Relaxed point defects in ScFeB4 (Pbam)

Each is one defect in a periodic cell, named by the atoms that it adds and removes. Nearby atoms may have rearranged, and its site needn't be the most stable one. Unless it was free, the lattice is the bulk crystal's, which may come from another functional.

One interstitial H atom (B32Fe8HSc8), relaxed in r2SCAN with the lattice free:
49
Lattice="-0.0002 0.0004 6.4482 5.7594 0.0054 9.6721 0.0096 11.1168 -9.6716" pbc="T T T"
B 0.143 7.708 -4.844
B 1.233 9.055 -4.845
B 0.791 10.764 -4.849
Fe 2.113 10.126 -3.232
B 0.668 6.093 -1.62
B 0.144 7.707 -1.62
B 3.023 8.971 -1.621
B 1.233 9.055 -1.619
B 3.543 10.585 -1.622
B 0.791 10.765 -1.615
Sc 0.702 1.588 -0.013
Fe 0.799 4.548 -0.011
Sc 2.154 7.236 -0.008
Fe 2.117 10.123 -0.008
H 1.719 3.374 0.146
B 1.675 3.496 1.633
B 2.112 5.235 1.628
B 3.676 5.911 1.611
B 0.666 6.096 1.604
B 4.113 7.624 1.606
B 3.023 8.971 1.605
B 3.543 10.586 1.607
Sc 0.741 1.661 3.213
Sc 3.631 3.898 3.214
Fe 0.775 4.569 3.213
Fe 5.001 6.558 3.216
Sc 2.152 7.232 3.217
Sc 5.028 9.446 3.216
B 2.226 0.526 4.824
B 2.751 2.143 4.817
B 1.67 3.499 4.791
B 5.117 5.039 4.818
B 2.112 5.223 4.812
B 3.674 5.912 4.822
B 4.112 7.623 4.826
Fe 3.65 0.992 6.44
Sc 3.699 3.904 6.437
Fe 4.994 6.561 6.441
Sc 5.027 9.45 6.441
B 4.543 2.057 8.047
B 5.627 3.414 8.039
B 2.225 0.526 8.054
B 2.76 2.138 8.071
B 5.119 5.037 8.06
Fe 3.658 0.991 9.666
B 4.977 0.342 11.282
B 4.539 2.057 11.281
B 5.612 3.417 11.297
B 4.977 0.341 14.494

One interstitial O atom (B64Fe16OSc16), relaxed in r2SCAN with the lattice free:
97
Lattice="-5.7778 -0.0252 -6.4514 -5.7289 11.1591 0 23.0134 -22.2678 0" pbc="T T T"
Sc 3.6 -7.267 -6.445
B 13.544 -17.118 -4.84
B 15.093 -16.456 -4.84
B 11.631 -14.575 -4.84
B 12.716 -13.197 -4.84
B 9.316 -11.647 -4.84
B 12.306 -11.476 -4.84
B 10.754 -10.772 -4.84
B 8.037 -10.529 -4.84
B 10.321 -9.059 -4.84
B 8.551 -8.936 -4.84
B 5.607 -7.737 -4.84
B 7.396 -7.649 -4.84
B 5.095 -6.111 -4.84
B 2.092 -5.962 -4.84
B 3.654 -5.239 -4.84
B 6.401 -5.044 -4.84
B -0.182 -3.738 -4.84
B 4.111 -3.512 -4.84
O 0.235 -2.431 -4.84
B 3.089 -2.125 -4.84
B 1.438 -1.745 -4.84
B -2.213 -0.565 -4.84
B 0.856 -0.119 -4.84
B -0.768 0.364 -4.84
B -3.524 0.5 -4.84
B -3.008 2.13 -4.84
B -1.223 2.069 -4.84
B -5.874 3.388 -4.84
B -4.09 3.482 -4.84
B -6.425 4.991 -4.84
B -5.083 6.022 -4.84
B -7.616 7.483 -4.84
B -8.518 8.958 -4.84
Fe 16.416 -15.78 -3.203
Sc 13.591 -15.061 -3.213
Sc 10.774 -12.81 -3.226
Fe 13.623 -12.128 -3.223
Fe 9.428 -10.121 -3.222
Sc 12.267 -9.455 -3.23
Sc 9.369 -7.235 -3.218
Fe 6.516 -6.57 -3.222
Fe 4.977 -4.574 -3.224
Sc 2.168 -3.954 -3.219
Sc -0.797 -1.631 -3.195
Fe 2.159 -0.925 -3.203
Fe -2.099 0.985 -3.229
Sc 0.773 1.715 -3.224
Sc -2.129 3.893 -3.236
Fe -4.988 4.547 -3.23
B 20.009 -20.12 -1.621
B 18.915 -18.767 -1.619
B 16.587 -17.254 -1.597
B 17.894 -16.178 -1.633
B 15.598 -14.642 -1.613
B 17.396 -14.544 -1.647
B 14.523 -13.27 -1.611
B 12.727 -13.199 -1.583
B 15.06 -11.636 -1.608
B 12.305 -11.472 -1.613
B 10.736 -10.788 -1.612
B 13.752 -10.579 -1.624
B 10.299 -9.069 -1.605
B 8.503 -8.986 -1.608
B 11.389 -7.709 -1.613
B 7.408 -7.633 -1.611
B 5.081 -6.12 -1.632
B 7.84 -5.915 -1.592
B 9.406 -5.214 -1.59
B 6.387 -5.044 -1.597
B 4.091 -3.508 -1.616
B 5.889 -3.41 -1.582
B 1.22 -2.065 -1.646
B 3.017 -2.136 -1.619
B 3.553 -0.502 -1.621
B 0.799 -0.338 -1.617
B -0.771 0.346 -1.618
B 2.246 0.555 -1.606
B -1.208 2.065 -1.625
B -0.118 3.425 -1.617
B -3.667 5.219 -1.637
B -2.101 5.92 -1.64
Sc 20.876 -18.369 -0.011
Fe 16.483 -15.708 -0.005
Sc 16.552 -12.785 -0.004
Fe 13.666 -12.059 -0.026
Fe 15.205 -10.096 -0.008
Sc 12.28 -9.419 -0.006
Fe 12.294 -6.545 -0.008
Fe 4.91 -4.646 -0.027
Sc 7.946 -3.928 -0.01
Sc 4.981 -1.606 -0.035
Fe 2.116 -0.994 -0.006
Fe 3.679 1.01 -0.001
Sc 0.76 1.679 0.001
Fe 0.79 4.572 0
Sc -3.645 7.232 -0.016

One interstitial N atom (B64Fe16NSc16, net moment 0.8 μB), relaxed in r2SCAN with the lattice free:
97
Lattice="-5.7772 -0.0424 -6.4388 -5.6952 11.165 0 22.9449 -22.2453 0" pbc="T T T"
Sc 3.57 -7.269 -6.429
Sc 2.064 -3.889 -6.403
Sc -0.741 -1.682 -6.418
Fe -2.091 0.98 -6.435
Fe -4.994 4.524 -6.435
B 13.479 -17.115 -4.831
B 15.022 -16.446 -4.831
B 11.587 -14.566 -4.831
B 12.677 -13.182 -4.831
B 9.311 -11.61 -4.831
B 12.28 -11.457 -4.831
B 10.739 -10.743 -4.831
B 8.009 -10.519 -4.831
B 10.291 -9.048 -4.831
B 8.52 -8.926 -4.831
B 5.575 -7.728 -4.831
B 7.366 -7.638 -4.831
B 5.058 -6.096 -4.831
B 2.053 -5.958 -4.831
B 3.613 -5.217 -4.831
B 6.373 -5.033 -4.831
B -0.21 -3.771 -4.831
B 4.095 -3.489 -4.831
N 0.419 -2.573 -4.831
B 3.154 -2.064 -4.831
B 1.485 -1.734 -4.831
B -2.203 -0.577 -4.831
B 0.864 -0.117 -4.831
B -0.759 0.359 -4.831
B -3.514 0.491 -4.831
B -3.001 2.125 -4.831
B -1.215 2.071 -4.831
B -5.875 3.362 -4.831
B -4.088 3.473 -4.831
B -6.448 4.946 -4.831
B -5.119 5.949 -4.831
B -7.605 7.478 -4.831
B -8.487 8.952 -4.831
Sc 2.064 -3.889 -3.259
Fe 16.343 -15.792 -3.193
Sc 13.538 -15.052 -3.2
Sc 10.746 -12.791 -3.212
Fe 13.593 -12.108 -3.219
Fe 9.405 -10.11 -3.207
Sc 12.237 -9.439 -3.221
Sc 9.333 -7.225 -3.205
Fe 6.485 -6.557 -3.214
Fe 4.95 -4.564 -3.222
Sc -0.741 -1.682 -3.244
Fe 2.189 -0.889 -3.194
Fe -2.091 0.98 -3.227
Sc 0.783 1.717 -3.219
Sc -2.125 3.896 -3.233
Fe -4.994 4.524 -3.227
B -2.101 5.928 -1.653
B 19.948 -20.101 -1.621
B 18.852 -18.748 -1.617
B 16.522 -17.241 -1.585
B 17.83 -16.16 -1.635
B 15.542 -14.627 -1.606
B 17.344 -14.525 -1.637
B 14.485 -13.254 -1.614
B 12.695 -13.184 -1.586
B 15.042 -11.619 -1.632
B 12.283 -11.457 -1.6
B 10.713 -10.778 -1.594
B 13.732 -10.557 -1.627
B 10.273 -9.057 -1.593
B 8.475 -8.978 -1.602
B 11.359 -7.692 -1.603
B 7.379 -7.626 -1.607
B 5.049 -6.118 -1.638
B 7.809 -5.899 -1.574
B 9.372 -5.194 -1.57
B 6.357 -5.037 -1.588
B 4.07 -3.505 -1.617
B 5.872 -3.403 -1.586
B 1.222 -2.061 -1.638
B 3.013 -2.132 -1.609
B 3.569 -0.497 -1.591
B 0.811 -0.334 -1.623
B -0.76 0.345 -1.629
B 2.259 0.566 -1.596
B -1.199 2.065 -1.63
B -0.114 3.431 -1.62
B -3.663 5.223 -1.649
Sc 20.806 -18.347 -0.018
Fe 16.422 -15.687 -0.001
Sc 16.524 -12.748 -0.012
Fe 13.662 -12.012 -0.029
Fe 15.182 -10.068 -0.016
Sc 12.255 -9.406 -0.004
Fe 12.262 -6.514 -0.01
Fe 4.871 -4.669 -0.03
Fe 2.12 -0.985 -0.004
Sc 0.765 1.684 -0.002
Sc -3.629 7.236 -0.023

One interstitial S atom (B64Fe16SSc16, net moment 2.5 μB), relaxed in r2SCAN with the lattice free:
97
Lattice="-5.7629 0.0158 -6.503 -5.7323 -11.1747 0 -22.9904 -22.3178 0" pbc="T T T"
S -31.617 -27.896 -6.5
Fe -29.548 -26.894 -6.5
Sc -29.499 -23.98 -6.5
Fe -26.65 -23.322 -6.5
Fe -25.087 -21.365 -6.5
Sc -22.233 -20.666 -6.5
Sc -24.897 -18.758 -6.5
Sc -19.372 -18.405 -6.5
Fe -22.251 -17.748 -6.5
Fe -17.992 -15.726 -6.5
Sc -20.871 -15.069 -6.5
Sc -15.346 -14.717 -6.5
Sc -18.01 -12.808 -6.5
Fe -15.156 -12.109 -6.5
Fe -13.593 -10.152 -6.5
Sc -10.743 -9.494 -6.5
Fe -10.695 -6.58 -6.5
B -28.09 -27.382 -4.879
B -28.624 -25.744 -4.868
B -25.74 -24.48 -4.883
B -27.531 -24.385 -4.881
B -25.217 -22.862 -4.87
B -22.207 -22.662 -4.866
B -23.769 -21.987 -4.866
B -26.522 -21.798 -4.872
B -20.236 -20.169 -4.883
B -23.107 -18.922 -4.854
B -21.326 -18.807 -4.881
B -17.885 -17.267 -4.879
B -20.905 -17.083 -4.905
B -19.338 -16.391 -4.905
B -18.917 -14.667 -4.881
B -17.136 -14.552 -4.854
B -13.721 -11.676 -4.872
B -10.714 -11.521 -4.884
B -12.271 -10.81 -4.884
B -15.026 -10.612 -4.87
B -12.712 -9.089 -4.881
B -11.619 -7.73 -4.868
B -31.732 -31.36 -4.833
B -29.379 -28.469 -4.827
B -24.192 -20.298 -4.834
B -16.597 -16.18 -4.827
B -14.243 -13.288 -4.833
B -16.051 -13.176 -4.834
B -9.833 -7.679 -4.832
B -7.42 -3.477 -4.832
B -9.426 -5.929 -4.663
B -7.826 -5.227 -4.663
Fe -27.981 -28.92 -3.277
Sc -26.616 -26.201 -3.267
Fe -19.329 -21.353 -3.267
Sc -19.359 -18.448 -3.267
Fe -17.994 -15.729 -3.277
Sc -12.241 -12.829 -3.262
Sc -10.744 -9.502 -3.262
Fe -3.656 -0.978 -3.267
Fe -30.824 -32.512 -3.231
Sc -23.736 -23.988 -3.236
Sc -22.239 -20.661 -3.236
Fe -16.486 -17.761 -3.221
Sc -15.121 -15.042 -3.231
Fe -15.151 -12.137 -3.231
Sc -7.864 -7.289 -3.23
Fe -6.499 -4.57 -3.221
B -26.654 -28.263 -1.834
B -25.054 -27.561 -1.834
B -27.06 -30.013 -1.665
B -24.647 -25.81 -1.665
B -18.429 -20.314 -1.664
B -20.237 -20.201 -1.665
B -17.883 -17.31 -1.67
B -10.288 -13.192 -1.664
B -5.102 -5.021 -1.67
B -2.748 -2.13 -1.665
B -22.861 -25.76 -1.629
B -21.768 -24.401 -1.616
B -19.454 -22.878 -1.627
B -22.209 -22.68 -1.614
B -23.766 -21.969 -1.614
B -20.759 -21.814 -1.625
B -17.344 -18.938 -1.644
B -15.563 -18.823 -1.617
B -15.142 -17.099 -1.593
B -13.575 -16.407 -1.593
B -16.595 -16.223 -1.618
B -13.154 -14.683 -1.617
B -11.373 -14.568 -1.644
B -14.245 -13.321 -1.615
B -7.958 -11.692 -1.625
B -10.711 -11.503 -1.632
B -12.273 -10.828 -1.632
B -9.263 -10.627 -1.627
B -6.949 -9.105 -1.616
B -8.74 -9.01 -1.615
B -5.856 -7.746 -1.629
B -6.39 -6.108 -1.618

One interstitial F atom (B64FFe16Sc16, net moment 8.2 μB), relaxed in r2SCAN with the lattice free:
97
Lattice="-5.7705 0.0028 6.5289 5.7656 11.1626 -0.0006 -23.0719 -22.3203 0.001" pbc="T T T"
B -21.424 -18.787 1.626
B -20.981 -17.089 1.616
B -19.419 -16.396 1.616
B -18.975 -14.698 1.626
B -17.179 -14.603 1.644
B -16.111 -13.226 1.646
B -13.773 -11.701 1.632
B -15.12 -10.622 1.648
B -12.781 -9.091 1.612
B -14.575 -8.986 1.616
B -11.681 -7.741 1.613
B -9.888 -7.648 1.628
B -12.208 -6.122 1.608
B -9.441 -5.939 1.612
B -7.887 -5.227 1.612
B -10.887 -5.055 1.609
B -7.442 -3.518 1.629
B -5.647 -3.424 1.614
B -4.548 -2.074 1.615
B -4.997 -0.356 1.608
B -6.566 0.351 1.608
B -3.558 0.534 1.638
B -0.149 3.438 1.65
B -0.676 5.053 1.608
B 0.645 6.12 1.606
B 3.011 8.983 1.618
B -8.535 -2.165 1.652
B -2.215 -0.549 1.67
B -1.223 2.069 1.67
B -3.03 2.165 1.651
B -16.524 -11.535 1.916
B -18.109 -10.793 1.943
Fe -13.714 -10.171 3.202
Sc -6.524 -1.697 3.248
Sc -5.038 1.693 3.25
Fe 2.148 10.164 3.213
Fe -25.25 -21.331 3.321
Fe -22.323 -17.686 3.266
Sc -20.953 -15.075 3.267
Sc -18.06 -12.857 3.275
Sc -16.574 -9.467 3.272
Sc -13.682 -7.249 3.269
Fe -10.787 -6.526 3.257
Fe -12.311 -4.635 3.264
Sc -9.417 -3.915 3.255
Fe -9.388 -0.996 3.309
Sc -2.146 3.911 3.253
Fe -0.775 6.526 3.257
B -4.988 -0.374 4.607
B -6.573 0.367 4.58
B -26.111 -20.146 4.907
B -23.744 -17.282 4.915
B -22.423 -16.215 4.914
B -22.949 -14.601 4.879
B -20.071 -13.325 4.871
B -21.882 -13.223 4.877
B -19.544 -11.699 4.891
B -16.533 -11.516 4.915
B -18.102 -10.809 4.914
B -20.89 -10.619 4.875
B -18.551 -9.088 4.911
B -14.566 -8.995 4.871
B -17.452 -7.738 4.909
B -15.658 -7.645 4.894
B -12.212 -6.107 4.914
B -15.211 -5.937 4.91
B -13.658 -5.224 4.91
B -10.891 -5.04 4.915
B -13.212 -3.515 4.893
B -11.418 -3.422 4.908
B -8.525 -2.177 4.903
B -10.318 -2.071 4.907
B -7.986 -0.546 4.852
B -9.329 0.536 4.884
B -6.993 2.071 4.852
B -5.92 3.441 4.872
B -4.123 3.536 4.897
B -3.679 5.234 4.906
B -2.118 5.927 4.906
B -1.674 7.625 4.896
Sc -25.232 -18.396 6.526
Fe -23.859 -15.768 6.526
Sc -23.906 -13.024 6.526
Fe -20.92 -12.156 6.526
Fe -19.467 -10.204 6.526
Sc -16.583 -9.471 6.526
Sc -13.687 -7.249 6.526
Fe -16.542 -6.578 6.526
Fe -12.329 -4.581 6.525
Sc -15.182 -3.915 6.525
Sc -12.298 -1.691 6.525
Fe -9.395 -0.954 6.525
F -5.887 0.056 6.525
Fe -7.936 0.99 6.525
Sc -4.941 1.865 6.525
Fe -5.012 4.606 6.525
Sc -3.637 7.239 6.525
